Relaxed surfaces of Sc5SeS5 (C2/m)

Miller indices refer to the conventional cell with roughly a = 11.7 Å, b = 5.3 Å, c = 7.4 Å, beta = 108.2°. A slab's termination, or an adsorbate's site, needn't be the most stable one. Unless it was free, the lattice is the bulk crystal's, which may come from another functional.

A (010) slab (20 S, 20 Sc and 4 Se atoms), relaxed in r2SCAN+rVV10:
44
Lattice="7.3896 0 0 3.6343 11.0585 0 0 0 22.7436" pbc="T T F"
Se 1.817 5.529 7.17
S 5.512 5.529 7.207
S 1.764 1.929 7.405
S 5.573 1.873 7.403
S 9.26 9.129 7.405
S 5.451 9.186 7.403
Sc 0 0 7.559
Sc 3.732 3.63 7.642
Sc 7.292 7.428 7.642
Sc 7.298 3.702 7.682
Sc 3.726 7.356 7.682
S 3.695 0 10.038
Sc 1.94 1.805 10.031
Sc 1.817 5.529 10.026
Sc 9.084 9.254 10.031
Se 0 0 10.086
Sc 5.435 1.858 10.077
S 3.691 3.729 10.085
S 7.387 3.654 10.127
S 7.333 7.33 10.085
S 3.637 7.404 10.127
Sc 5.588 9.201 10.077
S 1.82 1.875 12.617
S 9.204 9.183 12.617
Sc 0 0 12.718
S 5.515 1.8 12.659
Sc 3.771 3.671 12.667
Sc 7.267 3.724 12.713
Se 1.817 5.529 12.658
S 5.512 5.529 12.706
Sc 3.757 7.334 12.713
Sc 7.253 7.387 12.667
S 5.508 9.258 12.659
Sc 1.909 1.827 15.061
Sc 5.475 1.899 15.102
Sc 5.549 9.159 15.102
Sc 9.115 9.232 15.061
Sc 1.817 5.529 15.184
S 7.443 3.6 15.339
S 3.634 3.656 15.34
S 7.39 7.402 15.34
S 3.581 7.458 15.339
S 3.695 0 15.537
Se 0 0 15.573

A (201) slab (30 S, 30 Sc and 6 Se atoms), relaxed in r2SCAN+rVV10:
66
Lattice="10.4581 0 0 -2.6145 10.7395 0 0 0 26.3136" pbc="T T F"
S 7.838 3.405 7.496
S 0.085 5.794 8.033
S 5.136 5.784 8.039
Sc 7.843 5.677 8.23
Sc 2.611 6.015 8.397
S 7.841 8.284 8.446
S 2.615 8.415 8.511
Sc 5.262 8.141 8.943
Sc -0.032 8.158 8.93
Se 7.846 0.025 9.131
Se 2.609 0.075 9.073
Sc 7.847 10.641 9.547
Sc 2.606 10.723 9.59
Sc 7.848 2.61 9.746
S 0.036 2.495 9.991
S 5.19 2.524 10.011
Sc 2.609 2.445 10.207
Sc 0.009 5.105 10.549
S 2.612 5.001 10.633
Sc 5.217 5.107 10.562
S 7.844 5.058 10.641
S -0.021 7.57 11.274
S 5.25 7.57 11.291
Sc -0.007 10.047 11.903
S 7.841 10.036 11.912
S 2.618 10.053 11.925
Sc 5.237 10.055 11.921
S 7.844 1.898 12.379
Sc -0.031 1.808 12.571
S 2.612 1.838 12.595
Sc 5.259 1.814 12.599
Se -0.003 4.4 13.15
Sc 2.615 4.405 13.157
Se 5.232 4.409 13.163
Sc 7.844 4.405 13.157
Sc -0.03 6.995 13.714
S 2.617 6.971 13.718
Sc 5.26 7.001 13.743
S 7.843 6.911 13.935
S -0.004 9.496 14.389
Sc 2.621 9.501 14.41
S 5.232 9.513 14.402
Sc 7.836 9.493 14.392
S -0.021 1.239 15.023
S 5.25 1.239 15.04
S 2.617 3.808 15.68
S 7.843 3.751 15.673
Sc 0.012 3.702 15.752
Sc 5.22 3.704 15.764
Sc 2.62 6.364 16.107
S 0.039 6.285 16.303
S 5.193 6.314 16.323
Sc 7.84 6.199 16.568
Sc 0.009 8.826 16.724
Sc 5.225 8.907 16.767
Se 2.62 8.734 17.241
Se 7.842 8.784 17.182
Sc -0.033 0.668 17.371
Sc 5.261 0.651 17.384
S 2.615 0.394 17.803
S 7.846 0.525 17.867
Sc 2.618 2.794 17.917
Sc 7.844 3.132 18.083
S 0.093 3.025 18.275
S 5.144 3.016 18.28
S 7.849 5.404 18.817

A (110) slab (30 S, 30 Sc and 6 Se atoms), relaxed in r2SCAN+rVV10:
66
Lattice="6.3805 0 0 2.1714 14.1671 0 0 0 29.0816" pbc="T T F"
Sc 0.45 0.128 7.708
S 1.187 2.345 8.196
S 4.513 12.955 8.228
S 6.57 5.852 8.32
S 5.451 9.393 8.307
Sc 2.085 4.459 9.216
Sc 7.331 8.066 9.19
Sc 6.358 11.458 9.243
Sc 3.112 1.079 9.293
Se 3.276 6.81 9.621
S 4.298 3.253 9.69
S 2.195 10.319 9.685
Se 7.503 13.862 9.7
Sc 5.362 5.401 10.505
Sc 6.371 2.005 10.58
Sc 4.279 9.098 10.58
Sc 3.238 12.531 10.561
S 6.358 7.689 11.434
S 2.084 0.624 11.474
S 1.082 4.197 11.454
S 5.334 11.281 11.467
Sc 2.195 6.466 12.134
Sc 6.497 13.553 12.122
S 4.309 5.207 12.946
S 3.183 8.701 12.928
S 5.291 1.619 12.956
S 2.198 12.284 12.979
Sc 6.382 3.774 13.737
Sc 1.021 0.426 13.828
Sc 5.307 7.515 13.794
Sc 4.251 10.865 13.772
S 2.114 2.587 14.541
Se 1.058 6.127 14.543
S 6.39 9.67 14.541
Se 5.341 13.214 14.539
Sc 4.226 1.4 15.345
Sc 3.207 4.748 15.253
Sc 2.149 8.476 15.31
Sc 7.473 11.826 15.288
S 5.318 3.555 16.126
S 4.201 7.057 16.102
S 8.471 14.134 16.136
S 3.217 10.64 16.153
Sc 4.205 12.875 16.947
Sc 6.283 5.788 16.959
S 3.146 0.977 17.627
S 2.144 4.55 17.608
S 7.446 8.06 17.614
S 6.422 11.652 17.648
Sc 4.238 3.169 18.501
Sc 3.162 6.81 18.521
Sc 2.121 10.243 18.502
Sc 7.418 13.939 18.577
S 6.311 1.921 19.392
Se 5.278 5.479 19.382
S 4.205 9.022 19.397
Se 3.124 12.531 19.461
Sc 1.116 4.095 19.788
Sc 6.423 7.882 19.839
Sc 2.144 0.715 19.866
Sc 5.449 11.275 19.891
S 7.329 9.948 20.775
S 6.21 13.489 20.761
S 3.041 2.828 20.886
S 1.887 6.386 20.853
Sc 3.778 5.046 21.374

A (201) slab (15 S, 15 Sc and 3 Se atoms), relaxed in r2SCAN+rVV10 with the first 11 atoms held:
33
Lattice="5.229 0 0 -2.6145 10.7395 0 0 0 25.701" pbc="T T F"
Sc 0 1.219 11.344
S 2.615 1.275 11.255
S 0 3.81 11.846
Sc 2.615 3.744 11.987
Sc 0 6.335 12.544
Se 2.615 6.335 12.544
Sc 2.615 8.926 13.101
S 0 8.86 13.243
Sc 2.615 0.712 13.744
S 0 0.656 13.834
S 2.615 3.167 14.446
S 2.615 7.706 7.387
Sc 0 7.896 7.747
S 0 10.312 7.885
Sc 2.615 10.099 8.317
Se 0 2.037 8.404
Sc 2.615 1.917 8.929
S 2.615 4.47 9.344
Sc 0 4.449 9.484
Sc 2.615 7.046 9.926
S 0 6.975 10.023
S 2.615 9.511 10.662
S 0 5.666 15.046
Sc 2.615 5.657 15.14
S 2.615 8.245 15.654
Sc 0 8.126 15.921
Sc 0 0.063 16.192
Se 0 10.715 16.559
Sc 2.615 2.595 16.795
S 0 2.429 17.263
Sc 0 5.075 17.476
S 2.615 4.926 17.62
S 0 7.341 18.168

A (51-3) slab (30 S, 30 Sc and 6 Se atoms), relaxed in r2SCAN+rVV10 with the first 25 atoms held:
66
Lattice="8.2741 0 0 1.6596 14.2131 0 0 0 25.5066" pbc="T T F"
Sc 5.04 6.149 10.725
S 1.713 13.237 10.79
Se 2.478 6.925 11.084
S 3.244 0.612 11.377
Sc 8.191 7.701 11.442
Sc 0.734 1.367 11.742
S 5.77 8.475 11.675
S 6.612 2.126 11.992
Sc 3.305 9.233 11.992
Sc 4.215 2.886 12.241
S 9.113 9.991 12.309
Sc 6.692 10.765 12.542
S 1.706 3.641 12.606
Se 4.131 11.541 12.9
S 4.896 5.229 13.194
Sc 1.569 12.317 13.259
S 7.423 13.092 13.492
Sc 2.386 5.983 13.559
S 8.264 6.743 13.809
Sc 4.957 13.85 13.809
S 0.832 0.394 14.125
Sc 5.868 7.502 14.058
Sc 6.685 1.169 14.359
S 3.358 8.257 14.423
Se 4.123 1.945 14.717
Se 8.933 12.003 7.295
S 1.439 5.765 7.748
S 4.2 13.528 8
Sc 6.662 12.939 8.105
Sc 7.469 6.652 8.297
S 5.01 7.02 8.285
S 5.823 1.002 8.412
Sc 1.684 14.101 8.481
Sc 2.604 7.813 8.686
Se 0.807 2.345 9.018
S 8.411 8.722 8.994
Sc 3.373 1.518 9.121
S 3.245 10.183 9.565
Sc 6.558 3.017 9.78
S 4.146 3.861 9.815
Sc 9.086 10.991 9.839
Sc 1.668 4.582 10.106
S 6.635 11.743 10.193
Sc 4.181 12.447 10.382
S 7.46 5.379 10.45
S 6.581 9.822 14.957
Sc 1.575 2.737 15.054
S 7.425 3.498 15.347
Sc 4.09 10.63 15.406
S 1.653 11.4 15.612
Sc 4.938 4.285 15.69
Sc 7.456 12.071 15.873
S 2.462 5.017 15.989
Sc 8.325 5.874 16.038
S 5.046 12.876 16.251
Se 5.795 6.548 16.749
Sc 3.219 7.362 16.696
S 6.463 0.096 16.843
Sc 4.009 1.055 17.109
Sc 6.613 8.976 17.254
S 1.603 1.844 17.505
Sc 7.417 2.192 17.483
S 9.041 7.865 17.486
Sc 1.605 10.142 17.627
S 4.089 9.575 17.787
S 5.183 3.102 18.05

A (110) slab (15 S, 15 Sc and 3 Se atoms), relaxed in r2SCAN+rVV10 with the first 11 atoms held:
33
Lattice="6.3805 0 0 -2.1045 7.0836 0 0 0 28.3043" pbc="T T F"
Sc 2.133 6.447 12.177
S 5.285 1.612 12.955
S 4.293 5.205 12.989
Sc 0 3.778 13.743
Sc 1.046 0.433 13.766
S 2.114 2.587 14.541
Se 1.062 6.129 14.541
Sc 4.228 1.396 15.339
Sc 3.183 4.741 15.315
S -1.056 3.562 16.127
S 4.211 7.052 16.093
Sc 0.41 0.106 7.728
S 1.153 2.335 8.177
S 0.214 5.858 8.213
Sc 2.086 4.395 9.239
Sc 3.086 1.068 9.261
S 4.295 3.247 9.663
Se 3.197 6.775 9.744
Sc -0.021 2.01 10.587
Sc -1.052 5.411 10.555
S 2.067 0.619 11.446
S 1.052 4.185 11.453
Sc -0.078 5.795 16.936
S 3.16 0.974 17.629
S 2.145 4.572 17.653
Sc 4.233 3.163 18.506
Sc 3.161 6.848 18.552
S -0.048 1.951 19.357
Se -1.141 5.459 19.451
Sc 2.183 0.746 19.898
Sc 1.183 4.184 19.904
S 1.956 6.409 20.731
S 3.061 2.869 20.76

A (51-3) slab (30 S, 30 Sc and 6 Se atoms), relaxed in r2SCAN+rVV10 with the first 30 atoms held:
66
Lattice="8.2741 0 0 1.6596 14.2131 0 0 0 27.3234" pbc="T T F"
S 7.415 3.495 11.381
Sc 4.039 10.6 11.448
Sc 4.95 4.253 11.698
S 1.642 11.359 11.698
Sc 7.52 12.119 11.948
S 2.484 5.011 12.015
Sc 8.337 5.785 12.248
S 5.01 12.874 12.312
Se 5.776 6.561 12.606
S 6.541 0.249 12.9
Sc 3.214 7.337 12.965
S 9.068 8.111 13.198
Sc 4.032 1.003 13.265
S 1.635 1.763 13.515
Sc 6.602 8.869 13.515
Sc 7.513 2.522 13.764
S 4.136 9.627 13.831
S 5.003 3.277 14.129
Sc 1.715 10.402 14.065
Se 7.428 11.178 14.423
S 8.194 4.865 14.717
Sc 4.867 11.953 14.781
S 2.446 12.728 15.015
Sc 5.684 5.62 15.082
S 3.287 6.379 15.331
Sc 8.254 13.486 15.331
S 4.129 0.031 15.648
Sc 0.891 7.139 15.581
Sc 1.708 0.805 15.882
S 6.655 7.894 15.946
S 3.057 0.748 7.498
S 6.656 2.074 7.996
Sc 0.842 1.731 8.05
Sc 4.261 2.853 8.414
S 1.825 3.822 8.687
S 4.84 5.289 9.247
Sc 1.67 12.486 9.616
S 7.504 13.064 9.571
Sc 2.405 6.062 9.751
Sc 4.955 13.782 9.811
S 8.289 6.774 9.885
S 0.85 0.477 10.233
Sc 5.904 7.466 10.231
Sc 6.684 1.194 10.438
S 3.428 8.292 10.442
Se 4.116 1.897 10.781
S 6.485 9.85 11.096
Sc 1.572 2.762 11.172
Sc 4.854 2.412 16.395
Se 7.428 1.523 16.473
S 1.608 9.39 16.471
Sc 7.409 10.252 16.947
Sc 8.285 3.943 16.972
S 2.455 2.942 17.169
S 4.932 11.036 17.158
Sc 2.392 11.517 17.422
S 5.773 4.551 17.525
Sc 3.322 5.369 17.522
S 8.379 12.441 17.676
Sc 6.512 6.933 18.175
Se 0.796 6.051 18.319
Sc 1.602 8.538 18.807
S 4.062 7.435 18.861
Sc 4.887 9.717 19.184
S 7.35 9.119 19.307
Se 2.625 10.684 19.976
